Relaxed structures: I4/mmm SnF4(001) on Fdd2 PtF4(010)

5 cells of SnF4(001) on 3 of PtF4(010), with [110] along [001]; the film is strained by −3.6% and −3.7% in the plane and +0.4% along its normal. The learned potential PET-MAD placed the film on the substrate, for up to three pairs of terminations. DFT then relaxed up to 6 Å on each side of the interface, with the rest of the substrate held and the rest of the film rigid, and the same atoms of each slab alone.

The strained slab of I4/mmm SnF4(001) alone (100 F and 25 Sn atoms), relaxed in r2SCAN+rVV10:
125
Lattice="-2.8441 4.7468 0 -10.4616 -9.4936 0 0 0 33.6" pbc="T T F"
F -10.071 -5.719 7.146
F -0.515 0.08 7.132
F -4.272 1.134 7.147
F -5.196 -2.916 7.253
F -9.143 -1.675 7.251
F -9.171 -3.865 8.945
F -5.158 -0.726 8.947
F -11.07 -7.4 8.994
Sn -10.085 -5.643 9.018
F -11.809 -4.595 8.957
F -2.528 0.008 8.955
Sn -0.516 0.08 9.005
Sn -4.253 1.056 9.019
F -3.268 2.814 8.994
F -8.28 -6.538 9.052
F -3.217 -2.803 9.056
Sn -5.228 -2.733 9.118
F -7.169 -2.287 9.085
Sn -9.113 -1.856 9.116
F -5.756 -4.666 9.232
F -10.076 -5.614 10.911
F -0.517 0.081 10.897
F -4.261 1.031 10.911
F -5.203 -2.687 11.01
F -9.139 -1.898 11.008
F -7.632 -4.209 11.196
F -11.478 -3.247 11.203
F -2.862 -1.334 11.203
F -6.707 -0.37 11.196
F -1.937 2.457 11.204
F -10.5 -7.511 13.089
F -8.124 -6.086 13.089
F -11.923 -5.137 13.089
F -5.747 -4.663 13.089
Sn -7.646 -4.187 13.091
F -9.546 -3.713 13.089
Sn -11.445 -3.238 13.091
F -7.17 -2.289 13.089
Sn -2.893 -1.339 13.091
F -4.792 -0.866 13.089
Sn -6.691 -0.39 13.091
F -2.416 0.559 13.089
F -6.215 1.509 13.089
Sn -1.938 2.458 13.091
F -3.837 2.932 13.089
F -10.021 -5.611 14.999
F -7.648 -4.19 15.001
F -11.447 -3.241 15.001
F -5.268 -2.763 14.999
F -9.067 -1.814 14.999
F -2.894 -1.342 15.001
F -6.693 -0.393 15.001
F -0.514 0.085 14.999
F -4.313 1.034 14.999
F -1.94 2.455 15.001
F -10.501 -7.51 16.908
F -8.124 -6.087 16.908
Sn -10.023 -5.611 16.91
F -11.922 -5.138 16.908
F -5.747 -4.662 16.908
F -9.546 -3.713 16.908
Sn -5.269 -2.763 16.91
F -7.169 -2.289 16.908
Sn -9.068 -1.814 16.91
F -4.793 -0.865 16.908
Sn -0.516 0.085 16.91
F -2.415 0.559 16.908
Sn -4.315 1.034 16.91
F -6.214 1.508 16.908
F -3.838 2.933 16.908
F -10.024 -5.614 18.82
F -7.645 -4.187 18.819
F -11.443 -3.238 18.819
F -5.271 -2.766 18.82
F -9.07 -1.817 18.82
F -2.891 -1.339 18.819
F -6.69 -0.39 18.819
F -0.518 0.082 18.82
F -4.316 1.032 18.82
F -1.937 2.458 18.819
F -10.5 -7.511 20.728
F -8.124 -6.086 20.728
F -11.923 -5.137 20.728
F -5.747 -4.663 20.728
Sn -7.646 -4.187 20.73
F -9.546 -3.713 20.728
Sn -11.445 -3.238 20.73
F -7.17 -2.289 20.728
Sn -2.893 -1.339 20.73
F -4.792 -0.866 20.728
Sn -6.691 -0.39 20.73
F -2.416 0.559 20.728
F -6.215 1.509 20.728
Sn -1.938 2.458 20.73
F -3.837 2.932 20.728
F -7.647 -4.187 22.631
F -11.445 -3.238 22.631
F -2.893 -1.339 22.631
F -6.692 -0.389 22.631
F -1.938 2.459 22.631
F -10.03 -5.612 22.737
F -5.277 -2.764 22.737
F -9.076 -1.815 22.737
F -0.524 0.084 22.737
F -4.322 1.033 22.737
Sn -10.034 -5.619 24.638
Sn -5.28 -2.771 24.638
Sn -9.079 -1.821 24.638
Sn -0.527 0.078 24.638
Sn -4.326 1.027 24.638
F -10.493 -7.521 24.66
F -8.131 -6.081 24.657
F -11.93 -5.131 24.657
F -5.739 -4.673 24.66
F -9.538 -3.724 24.66
F -7.176 -2.284 24.657
F -4.785 -0.876 24.66
F -2.423 0.565 24.657
F -6.222 1.514 24.657
F -3.83 2.922 24.66
F -10.048 -5.619 26.521
F -5.294 -2.771 26.521
F -9.093 -1.822 26.521
F -0.541 0.077 26.521
F -4.34 1.026 26.521
